Relaxed surfaces of Hf2VFeAl2 (Cmcm)

Miller indices refer to the conventional cell with roughly a = 5.2 Å, b = 9.0 Å, c = 8.4 Å. A slab's termination, or an adsorbate's site, needn't be the most stable one. Unless it was free, the lattice is the bulk crystal's, which may come from another functional.

A (001) slab with H added as an adsorbate (24 Al, 12 Fe, 1 H, 24 Hf and 12 V atoms, net moment 0.9 μB), relaxed in r2SCAN with the first 36 atoms held:
73
Lattice="-7.7094 4.5353 0 -0.1475 -9.0707 0 0 0 30.2124" pbc="T T F"
Al -0.165 -7.513 6.295
Al -4.038 -5.277 6.295
Al -2.685 -2.977 6.295
Al -6.559 -0.742 6.295
Al -1.37 -0.742 6.295
Al -5.206 1.558 6.295
Fe -1.404 -5.279 6.562
Fe -3.925 -0.744 6.562
Fe -6.445 3.792 6.562
Hf -5.238 -3.024 7.769
Hf -0.049 -3.024 7.769
Hf -2.57 1.512 7.769
V -2.677 -4.53 8.374
V -5.198 0.005 8.374
V -0.009 0.005 8.374
Hf -0.1 -6.046 8.871
Hf -2.621 -1.511 8.871
Hf -5.142 3.025 8.871
Al -2.617 -6.123 10.451
Al -6.444 -3.809 10.451
Fe -3.867 -3.83 10.451
Al -1.256 -3.809 10.451
Al -5.137 -1.587 10.451
Fe -6.387 0.705 10.451
Al -3.776 0.726 10.451
Fe -1.199 0.705 10.451
Al -7.658 2.948 10.451
Hf -0.099 -6.047 12.043
Hf -2.619 -1.512 12.043
Hf -5.14 3.024 12.043
V -2.668 -4.535 12.552
V -5.189 0 12.552
V 0 0 12.552
Hf -5.237 -3.024 13.06
Hf -0.049 -3.024 13.06
Hf -2.569 1.512 13.06
Fe -6.511 3.83 14.649
Al -0.197 -7.482 14.655
Al -4.084 -5.262 14.653
Fe -1.47 -5.241 14.655
Al -2.719 -2.947 14.654
Al -6.602 -0.727 14.656
Fe -3.99 -0.704 14.651
Al -1.413 -0.726 14.654
Al -5.242 1.589 14.654
Hf -2.723 -7.549 16.22
Hf -5.242 -3.02 16.227
Hf -0.059 -3.022 16.224
V -2.649 -4.552 16.742
V -7.835 -4.547 16.746
V -5.17 -0.01 16.746
Hf -7.8 -1.519 17.28
Hf -2.618 -1.507 17.271
Hf -5.141 3.021 17.275
Al -1.276 -3.798 18.85
Al -2.628 -6.114 18.863
Al -6.453 -3.799 18.858
Fe -3.876 -3.816 18.923
Al -5.154 -1.576 18.858
Fe -6.398 0.71 18.9
Al -3.789 0.74 18.854
Fe -1.203 0.707 18.894
Al -7.671 2.959 18.861
Hf -5.256 -6.042 20.428
Hf -2.601 -1.507 20.415
Hf -0.115 -6.049 20.469
V -0.247 -8.991 20.984
V -2.701 -4.521 21.024
V -5.289 0.081 20.976
Hf -5.195 -3.037 21.339
Hf -0.078 -3.03 21.361
Hf -2.597 1.492 21.369
H -1.03 -4.82 21.867

A (001) slab with H added as an adsorbate (24 Al, 12 Fe, 1 H, 24 Hf and 12 V atoms, net moment 1.1 μB), relaxed in r2SCAN with the first 36 atoms held:
73
Lattice="-7.7094 4.5353 0 -0.1475 -9.0707 0 0 0 30.2124" pbc="T T F"
Al -0.165 -7.513 6.295
Al -4.038 -5.277 6.295
Al -2.685 -2.977 6.295
Al -6.559 -0.742 6.295
Al -1.37 -0.742 6.295
Al -5.206 1.558 6.295
Fe -1.404 -5.279 6.562
Fe -3.925 -0.744 6.562
Fe -6.445 3.792 6.562
Hf -5.238 -3.024 7.769
Hf -0.049 -3.024 7.769
Hf -2.57 1.512 7.769
V -2.677 -4.53 8.374
V -5.198 0.005 8.374
V -0.009 0.005 8.374
Hf -0.1 -6.046 8.871
Hf -2.621 -1.511 8.871
Hf -5.142 3.025 8.871
Al -2.617 -6.123 10.451
Al -6.444 -3.809 10.451
Fe -3.867 -3.83 10.451
Al -1.256 -3.809 10.451
Al -5.137 -1.587 10.451
Fe -6.387 0.705 10.451
Al -3.776 0.726 10.451
Fe -1.199 0.705 10.451
Al -7.658 2.948 10.451
Hf -0.099 -6.047 12.043
Hf -2.619 -1.512 12.043
Hf -5.14 3.024 12.043
V -2.668 -4.535 12.552
V -5.189 0 12.552
V 0 0 12.552
Hf -5.237 -3.024 13.06
Hf -0.049 -3.024 13.06
Hf -2.569 1.512 13.06
Al -0.2 -7.481 14.653
Al -4.08 -5.263 14.655
Fe -1.469 -5.239 14.65
Al -2.721 -2.947 14.655
Al -6.603 -0.725 14.655
Fe -3.991 -0.707 14.65
Al -1.415 -0.727 14.653
Al -5.239 1.587 14.655
Fe -6.511 3.83 14.653
Hf -5.25 -3.02 16.223
Hf -0.058 -3.015 16.223
Hf -2.574 1.514 16.225
V -2.648 -4.543 16.75
V -5.172 -0.014 16.75
V -7.687 4.522 16.738
Hf -0.099 -6.043 17.278
Hf -2.623 -1.513 17.278
Hf -5.131 3.018 17.268
Al -2.626 -6.115 18.859
Al -6.466 -3.801 18.853
Fe -3.876 -3.832 18.896
Al -1.267 -3.793 18.87
Al -5.157 -1.585 18.87
Fe -6.39 0.714 18.896
Al -3.788 0.73 18.859
Fe -1.216 0.715 18.9
Al -7.675 2.963 18.853
Hf -7.794 -1.5 20.444
Hf -2.623 -1.53 20.444
Hf -5.135 3.021 20.432
V -2.784 -4.465 20.983
V -0.065 0.038 21
V -5.306 0.067 20.983
Hf -2.527 1.486 21.34
Hf -5.302 -3.062 21.378
Hf -7.756 1.586 21.378
H -6.361 3.742 21.904

A (001) slab with S added as an adsorbate (24 Al, 12 Fe, 24 Hf, 1 S and 12 V atoms, net moment 1.6 μB), relaxed in r2SCAN with the first 36 atoms held:
73
Lattice="-7.7094 4.5353 0 -0.1475 -9.0707 0 0 0 30.2124" pbc="T T F"
Al -0.165 -7.513 6.295
Al -4.038 -5.277 6.295
Al -2.685 -2.977 6.295
Al -6.559 -0.742 6.295
Al -1.37 -0.742 6.295
Al -5.206 1.558 6.295
Fe -1.404 -5.279 6.562
Fe -3.925 -0.744 6.562
Fe -6.445 3.792 6.562
Hf -5.238 -3.024 7.769
Hf -0.049 -3.024 7.769
Hf -2.57 1.512 7.769
V -2.677 -4.53 8.374
V -5.198 0.005 8.374
V -0.009 0.005 8.374
Hf -0.1 -6.046 8.871
Hf -2.621 -1.511 8.871
Hf -5.142 3.025 8.871
Al -2.617 -6.123 10.451
Al -6.444 -3.809 10.451
Fe -3.867 -3.83 10.451
Al -1.256 -3.809 10.451
Al -5.137 -1.587 10.451
Fe -6.387 0.705 10.451
Al -3.776 0.726 10.451
Fe -1.199 0.705 10.451
Al -7.658 2.948 10.451
Hf -0.099 -6.047 12.043
Hf -2.619 -1.512 12.043
Hf -5.14 3.024 12.043
V -2.668 -4.535 12.552
V -5.189 0 12.552
V 0 0 12.552
Hf -5.237 -3.024 13.06
Hf -0.049 -3.024 13.06
Hf -2.569 1.512 13.06
Al -0.198 -7.482 14.656
Al -4.083 -5.263 14.65
Fe -1.468 -5.239 14.651
Al -2.72 -2.944 14.653
Al -6.599 -0.728 14.658
Fe -3.989 -0.704 14.651
Al -1.414 -0.724 14.658
Al -5.239 1.587 14.656
Fe -6.512 3.829 14.652
Hf -2.726 -7.551 16.223
Hf -5.244 -3.019 16.226
Hf -0.06 -3.015 16.212
V -2.648 -4.551 16.736
V -7.847 -4.537 16.755
V -5.171 -0.007 16.758
Hf -7.798 -1.524 17.275
Hf -2.626 -1.514 17.282
Hf -5.139 3.023 17.268
Al -1.245 -3.799 18.821
Al -7.685 2.954 18.849
Fe -1.355 -8.347 18.908
Al -2.638 -6.102 18.871
Al -6.449 -3.821 18.873
Fe -3.866 -3.822 18.892
Al -5.141 -1.598 18.871
Fe -6.387 0.691 18.87
Al -3.784 0.746 18.887
Hf -7.805 -1.529 20.432
Hf -2.606 -1.507 20.445
Hf -5.212 2.949 20.42
V -2.606 -4.407 20.956
V -5.342 0.028 20.957
V -0.152 0.08 20.966
Hf -2.734 -7.412 21.438
Hf -5.16 -3.124 21.38
Hf -0.095 -3.046 21.368
S -4.108 -5.339 22.504

A (001) slab (24 Al, 12 Fe, 24 Hf and 12 V atoms, net moment 0.5 μB), relaxed in r2SCAN with the first 36 atoms held:
72
Lattice="-7.7094 4.5353 0 -0.1475 -9.0707 0 0 0 30.2124" pbc="T T F"
Al -0.165 -7.513 6.295
Al -4.038 -5.277 6.295
Al -2.685 -2.977 6.295
Al -6.559 -0.742 6.295
Al -1.37 -0.742 6.295
Al -5.206 1.558 6.295
Fe -1.404 -5.279 6.562
Fe -3.925 -0.744 6.562
Fe -6.445 3.792 6.562
Hf -5.238 -3.024 7.769
Hf -0.049 -3.024 7.769
Hf -2.57 1.512 7.769
V -2.677 -4.53 8.374
V -5.198 0.005 8.374
V -0.009 0.005 8.374
Hf -0.1 -6.046 8.871
Hf -2.621 -1.511 8.871
Hf -5.142 3.025 8.871
Al -2.617 -6.123 10.451
Al -6.444 -3.809 10.451
Fe -3.867 -3.83 10.451
Al -1.256 -3.809 10.451
Al -5.137 -1.587 10.451
Fe -6.387 0.705 10.451
Al -3.776 0.726 10.451
Fe -1.199 0.705 10.451
Al -7.658 2.948 10.451
Hf -0.099 -6.047 12.043
Hf -2.619 -1.512 12.043
Hf -5.14 3.024 12.043
V -2.668 -4.535 12.552
V -5.189 0 12.552
V 0 0 12.552
Hf -5.237 -3.024 13.06
Hf -0.049 -3.024 13.06
Hf -2.569 1.512 13.06
Al -0.199 -7.482 14.654
Al -4.082 -5.262 14.654
Fe -1.47 -5.24 14.654
Al -2.72 -2.946 14.654
Al -6.602 -0.727 14.655
Fe -3.99 -0.705 14.65
Al -1.414 -0.726 14.655
Al -5.24 1.589 14.655
Fe -6.511 3.83 14.651
Hf -2.725 -7.553 16.219
Hf -5.246 -3.019 16.22
Hf -0.057 -3.018 16.218
V -2.649 -4.546 16.745
V -5.17 -0.01 16.746
V -7.691 4.524 16.745
Hf -7.803 -1.514 17.278
Hf -2.616 -1.513 17.276
Hf -5.136 3.022 17.277
Al -2.629 -6.116 18.858
Al -6.456 -3.799 18.856
Fe -3.872 -3.825 18.907
Al -1.266 -3.799 18.857
Al -5.151 -1.58 18.857
Fe -6.392 0.711 18.9
Al -3.787 0.736 18.858
Fe -1.205 0.708 18.902
Al -7.671 2.955 18.858
Hf -7.797 -1.517 20.435
Hf -2.607 -1.517 20.429
Hf -5.129 3.018 20.43
V -0.234 -9.017 20.983
V -2.746 -4.488 20.987
V -5.28 0.055 20.981
Hf -5.229 -3.03 21.357
Hf -7.756 1.51 21.363
Hf -2.563 1.508 21.362
